Relaxed structures from a DFT study of Al(N(CH3)3) adsorbed on Al-terminated θ-CuAl2(001)

They can include metastable forms and reference structures, such as a clean host or a free molecule. Learned potentials proposed many of the starting structures, and made any amorphous part.

A slab (Al65C3Cu24H9N), relaxed in rev-vdW-DF2 with the first 48 atoms held:
102
Lattice="12.0884 0 0 0 12.0884 0 0 0 25" pbc="T T F"
Al 3.979 0.957 6
Al 10.023 0.957 6
Al 0.957 2.065 6
Al 7.001 2.065 6
Al 5.088 3.979 6
Al 11.132 3.979 6
Al 2.065 5.088 6
Al 8.11 5.088 6
Al 3.979 7.001 6
Al 10.023 7.001 6
Al 0.957 8.11 6
Al 7.001 8.11 6
Al 5.088 10.023 6
Al 11.132 10.023 6
Al 2.065 11.132 6
Al 8.11 11.132 6
Cu 0 0 7.218
Cu 6.044 0 7.218
Cu 3.022 3.022 7.218
Cu 9.066 3.022 7.218
Cu 0 6.044 7.218
Cu 6.044 6.044 7.218
Cu 3.022 9.066 7.218
Cu 9.066 9.066 7.218
Al 2.065 0.957 8.435
Al 8.11 0.957 8.435
Al 5.088 2.065 8.435
Al 11.132 2.065 8.435
Al 0.957 3.979 8.435
Al 7.001 3.979 8.435
Al 3.979 5.088 8.435
Al 10.023 5.088 8.435
Al 2.065 7.001 8.435
Al 8.11 7.001 8.435
Al 5.088 8.11 8.435
Al 11.132 8.11 8.435
Al 0.957 10.023 8.435
Al 7.001 10.023 8.435
Al 3.979 11.132 8.435
Al 10.023 11.132 8.435
Cu 0 0 9.653
Cu 6.044 0 9.653
Cu 3.022 3.022 9.653
Cu 9.066 3.022 9.653
Cu 0 6.044 9.653
Cu 6.044 6.044 9.653
Cu 3.022 9.066 9.653
Cu 9.066 9.066 9.653
Al 10.019 0.959 10.826
Al 6.984 2.074 10.796
Al 11.15 3.971 10.796
Al 8.112 5.085 10.825
Al 3.97 6.982 10.795
Al 10.017 6.983 10.827
Al 0.96 8.113 10.826
Al 6.983 8.115 10.827
Al 5.085 10.019 10.825
Al 11.149 10.017 10.826
Al 2.073 11.148 10.798
Al 8.115 11.149 10.827
Al 3.965 0.966 10.861
Al 0.967 2.078 10.86
Al 5.076 3.964 10.862
Al 2.078 5.076 10.86
Cu 3.02 3.021 12.029
Cu 0.002 0.03 12.145
Cu 6.013 0.006 12.146
Cu 9.069 3.022 12.115
Cu 0.03 6.042 12.146
Cu 6.037 6.012 12.148
Cu 3.022 9.063 12.115
Cu 9.065 9.066 12.136
Al 8.088 0.964 13.127
Al 11.194 2.181 13.067
Al 6.948 3.868 13.069
Al 10.044 5.081 13.127
Al 2.181 6.94 13.067
Al 8.171 6.932 13.094
Al 5.081 8.089 13.126
Al 11.199 8.175 13.094
Al 0.965 10.045 13.128
Al 6.933 9.961 13.095
Al 3.87 11.183 13.069
Al 9.958 11.198 13.095
Al 2.014 1.007 13.323
Al 5.029 2.023 13.326
Al 1.021 4.037 13.333
Al 4.025 5.018 13.336
Al 3.01 3.005 14.75
H 3.371 0.831 16.878
H 1.147 1.794 16.858
N 2.947 2.901 16.889
H 0.939 3.562 16.949
H 4.802 1.89 16.985
H 4.522 4.295 17.099
H 2.888 5.006 17.078
C 3.768 1.751 17.329
C 1.54 2.716 17.309
C 3.488 4.162 17.443
H 3.749 1.666 18.429
H 1.474 2.651 18.409
H 3.463 4.138 18.547

A slab (Al65C3Cu24H9N), relaxed in rev-vdW-DF2 with the first 48 atoms held:
102
Lattice="12.0884 0 0 0 12.0884 0 0 0 25" pbc="T T F"
Al 3.979 0.957 6
Al 10.023 0.957 6
Al 0.957 2.065 6
Al 7.001 2.065 6
Al 5.088 3.979 6
Al 11.132 3.979 6
Al 2.065 5.088 6
Al 8.11 5.088 6
Al 3.979 7.001 6
Al 10.023 7.001 6
Al 0.957 8.11 6
Al 7.001 8.11 6
Al 5.088 10.023 6
Al 11.132 10.023 6
Al 2.065 11.132 6
Al 8.11 11.132 6
Cu 0 0 7.218
Cu 6.044 0 7.218
Cu 3.022 3.022 7.218
Cu 9.066 3.022 7.218
Cu 0 6.044 7.218
Cu 6.044 6.044 7.218
Cu 3.022 9.066 7.218
Cu 9.066 9.066 7.218
Al 2.065 0.957 8.435
Al 8.11 0.957 8.435
Al 5.088 2.065 8.435
Al 11.132 2.065 8.435
Al 0.957 3.979 8.435
Al 7.001 3.979 8.435
Al 3.979 5.088 8.435
Al 10.023 5.088 8.435
Al 2.065 7.001 8.435
Al 8.11 7.001 8.435
Al 5.088 8.11 8.435
Al 11.132 8.11 8.435
Al 0.957 10.023 8.435
Al 7.001 10.023 8.435
Al 3.979 11.132 8.435
Al 10.023 11.132 8.435
Cu 0 0 9.653
Cu 6.044 0 9.653
Cu 3.022 3.022 9.653
Cu 9.066 3.022 9.653
Cu 0 6.044 9.653
Cu 6.044 6.044 9.653
Cu 3.022 9.066 9.653
Cu 9.066 9.066 9.653
Al 3.954 0.948 10.793
Al 9.986 0.92 10.802
Al 0.933 2.067 10.817
Al 6.94 2.123 10.778
Al 11.133 3.955 10.817
Al 8.105 5.1 10.797
Al 3.96 6.982 10.813
Al 10.014 6.976 10.793
Al 7.008 8.114 10.759
Al 5.091 10.031 10.759
Al 11.189 9.962 10.778
Al 2.078 11.127 10.797
Al 8.093 11.116 10.838
Al 5.038 4.043 10.859
Al 2.08 5.103 10.865
Al 1.02 8.06 10.858
Cu 6.044 0.016 12.106
Cu 2.982 3.006 12.111
Cu 9.036 3.006 12.114
Cu 12.071 6.004 12.111
Cu 9.082 9.066 12.106
Cu 12.073 12.058 12.114
Cu 5.963 6.127 12.234
Cu 3.104 8.985 12.235
Al 5.619 8.642 13.001
Al 2.009 0.955 13.144
Al 8.126 0.971 13.089
Al 5.077 1.996 13.131
Al 11.119 2.053 13.116
Al 0.882 3.904 13.096
Al 6.991 3.959 13.092
Al 10.021 5.031 13.143
Al 8.21 6.915 13.059
Al 11.061 8.099 13.132
Al 0.936 10.013 13.091
Al 10.037 11.149 13.089
Al 3.893 11.233 13.058
Al 4.303 4.526 13.489
Al 1.503 7.324 13.487
Al 7.427 10.45 13.478
Al 3.958 6.982 14.106
H 6.367 7.717 15.911
H 4.654 9.405 15.904
H 5.947 6.003 16.208
N 4.299 7.332 16.155
H 2.946 8.962 16.2
C 5.716 7.041 16.484
C 3.987 8.747 16.479
H 3.639 5.393 16.686
H 2.367 6.646 16.68
C 3.414 6.437 16.94
H 5.892 7.188 17.564
H 4.129 8.928 17.558
H 3.572 6.603 18.019

A slab (Al65C3Cu24H9N), relaxed in rev-vdW-DF2 with the first 48 atoms held:
102
Lattice="12.0884 0 0 0 12.0884 0 0 0 25" pbc="T T F"
Al 3.979 0.957 6
Al 10.023 0.957 6
Al 0.957 2.065 6
Al 7.001 2.065 6
Al 5.088 3.979 6
Al 11.132 3.979 6
Al 2.065 5.088 6
Al 8.11 5.088 6
Al 3.979 7.001 6
Al 10.023 7.001 6
Al 0.957 8.11 6
Al 7.001 8.11 6
Al 5.088 10.023 6
Al 11.132 10.023 6
Al 2.065 11.132 6
Al 8.11 11.132 6
Cu 0 0 7.218
Cu 6.044 0 7.218
Cu 3.022 3.022 7.218
Cu 9.066 3.022 7.218
Cu 0 6.044 7.218
Cu 6.044 6.044 7.218
Cu 3.022 9.066 7.218
Cu 9.066 9.066 7.218
Al 2.065 0.957 8.435
Al 8.11 0.957 8.435
Al 5.088 2.065 8.435
Al 11.132 2.065 8.435
Al 0.957 3.979 8.435
Al 7.001 3.979 8.435
Al 3.979 5.088 8.435
Al 10.023 5.088 8.435
Al 2.065 7.001 8.435
Al 8.11 7.001 8.435
Al 5.088 8.11 8.435
Al 11.132 8.11 8.435
Al 0.957 10.023 8.435
Al 7.001 10.023 8.435
Al 3.979 11.132 8.435
Al 10.023 11.132 8.435
Cu 0 0 9.653
Cu 6.044 0 9.653
Cu 3.022 3.022 9.653
Cu 9.066 3.022 9.653
Cu 0 6.044 9.653
Cu 6.044 6.044 9.653
Cu 3.022 9.066 9.653
Cu 9.066 9.066 9.653
Al 3.962 0.948 10.796
Al 6.997 2.062 10.826
Al 5.093 3.961 10.826
Al 11.139 3.962 10.798
Al 2.062 5.09 10.825
Al 8.127 5.093 10.827
Al 3.961 6.995 10.826
Al 10.026 6.997 10.826
Al 0.948 8.128 10.796
Al 6.995 8.127 10.827
Al 5.091 10.026 10.824
Al 8.127 11.139 10.796
Al 10.033 0.944 10.86
Al 0.942 2.056 10.861
Al 11.144 10.034 10.86
Al 2.055 11.146 10.861
Cu 12.087 0.001 12.028
Cu 6.046 0 12.115
Cu 2.99 3.015 12.147
Cu 9.069 2.991 12.145
Cu -0.001 6.047 12.115
Cu 6.043 6.044 12.136
Cu 3.016 9.097 12.147
Cu 9.096 9.068 12.146
Al 8.172 0.841 13.067
Al 5.066 2.058 13.127
Al 0.848 3.926 13.069
Al 6.936 3.911 13.095
Al 3.911 5.148 13.095
Al 10.031 5.065 13.129
Al 8.177 6.935 13.094
Al 2.06 7.02 13.125
Al 5.149 8.178 13.094
Al 11.247 8.171 13.067
Al 7.022 10.029 13.127
Al 3.928 11.24 13.069
Al 2.008 0.996 13.324
Al 11.081 2.013 13.325
Al 1.005 10.091 13.333
Al 10.087 11.072 13.333
Al 12.079 0.013 14.749
N 12.025 0.103 16.888
H 10.233 1.224 16.876
H 0.378 2.17 16.885
H 10.013 11.546 16.95
H 1.799 1.099 16.985
H 11.949 10.087 17.067
H 1.502 10.783 17.081
C 10.622 0.295 17.316
C 0.767 1.245 17.331
C 0.471 10.924 17.432
H 10.561 0.349 18.417
H 0.751 1.327 18.432
H 0.454 10.942 18.536

A slab (Al65C3Cu24H9N), relaxed in rev-vdW-DF2 with the first 48 atoms held:
102
Lattice="12.0884 0 0 0 12.0884 0 0 0 25" pbc="T T F"
Al 3.979 0.957 6
Al 10.023 0.957 6
Al 0.957 2.065 6
Al 7.001 2.065 6
Al 5.088 3.979 6
Al 11.132 3.979 6
Al 2.065 5.088 6
Al 8.11 5.088 6
Al 3.979 7.001 6
Al 10.023 7.001 6
Al 0.957 8.11 6
Al 7.001 8.11 6
Al 5.088 10.023 6
Al 11.132 10.023 6
Al 2.065 11.132 6
Al 8.11 11.132 6
Cu 0 0 7.218
Cu 6.044 0 7.218
Cu 3.022 3.022 7.218
Cu 9.066 3.022 7.218
Cu 0 6.044 7.218
Cu 6.044 6.044 7.218
Cu 3.022 9.066 7.218
Cu 9.066 9.066 7.218
Al 2.065 0.957 8.435
Al 8.11 0.957 8.435
Al 5.088 2.065 8.435
Al 11.132 2.065 8.435
Al 0.957 3.979 8.435
Al 7.001 3.979 8.435
Al 3.979 5.088 8.435
Al 10.023 5.088 8.435
Al 2.065 7.001 8.435
Al 8.11 7.001 8.435
Al 5.088 8.11 8.435
Al 11.132 8.11 8.435
Al 0.957 10.023 8.435
Al 7.001 10.023 8.435
Al 3.979 11.132 8.435
Al 10.023 11.132 8.435
Cu 0 0 9.653
Cu 6.044 0 9.653
Cu 3.022 3.022 9.653
Cu 9.066 3.022 9.653
Cu 0 6.044 9.653
Cu 6.044 6.044 9.653
Cu 3.022 9.066 9.653
Cu 9.066 9.066 9.653
Al 3.971 0.942 10.8
Al 0.974 2.099 10.787
Al 7.002 2.066 10.812
Al 5.083 3.984 10.804
Al 11.166 3.996 10.787
Al 8.127 5.095 10.798
Al 10.009 6.994 10.8
Al 0.966 8.101 10.809
Al 6.968 8.093 10.786
Al 5.071 9.99 10.787
Al 11.135 10.02 10.81
Al 2.073 11.148 10.798
Al 10.022 0.956 10.863
Al 2.071 5.092 10.893
Al 3.972 6.994 10.886
Al 8.11 11.132 10.864
Cu 12.077 0.088 12.146
Cu 3.059 3.037 12.111
Cu 9.155 3.011 12.147
Cu 6.033 6.01 12.108
Cu 0.017 6.077 12.116
Cu 2.991 9.054 12.112
Cu 8.978 9.077 12.148
Cu 6.055 12 12.149
Al 8.14 0.927 13.132
Al 2.107 0.967 13.123
Al 5.157 1.989 13.094
Al 11.494 2.428 13.064
Al 7.084 3.917 13.098
Al 10.025 5.134 13.119
Al 8.109 6.953 13.118
Al 11.054 8.178 13.094
Al 6.63 9.652 13.066
Al 0.896 10.108 13.097
Al 3.926 11.139 13.115
Al 9.994 11.161 13.13
Al 1.353 4.364 13.533
Al 4.455 4.622 13.464
Al 1.592 7.485 13.475
Al 4.689 7.701 13.524
Al 3.002 6.03 15.003
H 1.036 5.161 17.128
N 2.961 6.043 17.07
H 1.046 6.945 17.121
H 3.132 3.936 17.188
H 4.682 4.818 17.223
H 4.695 7.251 17.22
H 3.156 8.149 17.166
C 1.545 6.051 17.519
C 3.643 4.826 17.578
C 3.654 7.258 17.569
H 1.5 6.056 18.622
H 3.624 4.815 18.681
H 3.628 7.281 18.672

A slab (Al65C3Cu24H9N), relaxed in rev-vdW-DF2 with the first 48 atoms held:
102
Lattice="12.0884 0 0 0 12.0884 0 0 0 25" pbc="T T F"
Al 3.979 0.957 6
Al 10.023 0.957 6
Al 0.957 2.065 6
Al 7.001 2.065 6
Al 5.088 3.979 6
Al 11.132 3.979 6
Al 2.065 5.088 6
Al 8.11 5.088 6
Al 3.979 7.001 6
Al 10.023 7.001 6
Al 0.957 8.11 6
Al 7.001 8.11 6
Al 5.088 10.023 6
Al 11.132 10.023 6
Al 2.065 11.132 6
Al 8.11 11.132 6
Cu 0 0 7.218
Cu 6.044 0 7.218
Cu 3.022 3.022 7.218
Cu 9.066 3.022 7.218
Cu 0 6.044 7.218
Cu 6.044 6.044 7.218
Cu 3.022 9.066 7.218
Cu 9.066 9.066 7.218
Al 2.065 0.957 8.435
Al 8.11 0.957 8.435
Al 5.088 2.065 8.435
Al 11.132 2.065 8.435
Al 0.957 3.979 8.435
Al 7.001 3.979 8.435
Al 3.979 5.088 8.435
Al 10.023 5.088 8.435
Al 2.065 7.001 8.435
Al 8.11 7.001 8.435
Al 5.088 8.11 8.435
Al 11.132 8.11 8.435
Al 0.957 10.023 8.435
Al 7.001 10.023 8.435
Al 3.979 11.132 8.435
Al 10.023 11.132 8.435
Cu 0 0 9.653
Cu 6.044 0 9.653
Cu 3.022 3.022 9.653
Cu 9.066 3.022 9.653
Cu 0 6.044 9.653
Cu 6.044 6.044 9.653
Cu 3.022 9.066 9.653
Cu 9.066 9.066 9.653
Al 8.101 5.103 10.733
Al 10.008 7.009 10.733
Al 3.966 0.939 10.812
Al 10.018 0.976 10.795
Al 0.929 2.093 10.8
Al 6.993 2.085 10.801
Al 5.096 3.972 10.819
Al 2.044 5.091 10.795
Al 3.94 6.971 10.787
Al 0.936 8.118 10.8
Al 7.017 8.093 10.82
Al 5.114 9.997 10.79
Al 11.137 10.014 10.819
Al 2.083 11.144 10.812
Al 8.137 11.168 10.79
Al 11.131 3.979 10.907
Cu 6.049 0.013 12.108
Cu 3.041 3.001 12.108
Cu 3.006 9.062 12.106
Cu 0.019 12.07 12.108
Cu 9.102 3.122 12.184
Cu 11.99 6.008 12.184
Cu 6.031 6.053 12.161
Cu 9.055 9.073 12.164
Al 6.907 3.892 13.044
Al 9.493 5.621 12.982
Al 5.054 8.164 13.024
Al 11.22 8.203 13.046
Al 6.949 10.054 13.032
Al 2.093 0.927 13.107
Al 8.117 0.999 13.115
Al 11.131 1.932 13.134
Al 5.079 2.033 13.137
Al 1.09 3.977 13.133
Al 3.893 5.132 13.077
Al 2.023 6.995 13.115
Al 0.988 10.034 13.137
Al 3.951 11.159 13.091
Al 9.977 11.213 13.077
Al 7.66 7.437 13.575
Al 10.958 4.156 14.559
N 7.631 7.448 15.729
H 8.091 5.379 15.778
H 6.341 5.768 15.833
H 9.728 7.138 15.783
H 9.214 8.855 15.837
H 5.628 8.091 15.999
H 6.84 9.398 16
C 7.337 6.066 16.189
C 8.987 7.84 16.192
C 6.637 8.37 16.329
H 7.366 6.023 17.291
H 9.03 7.814 17.295
H 6.695 8.313 17.43
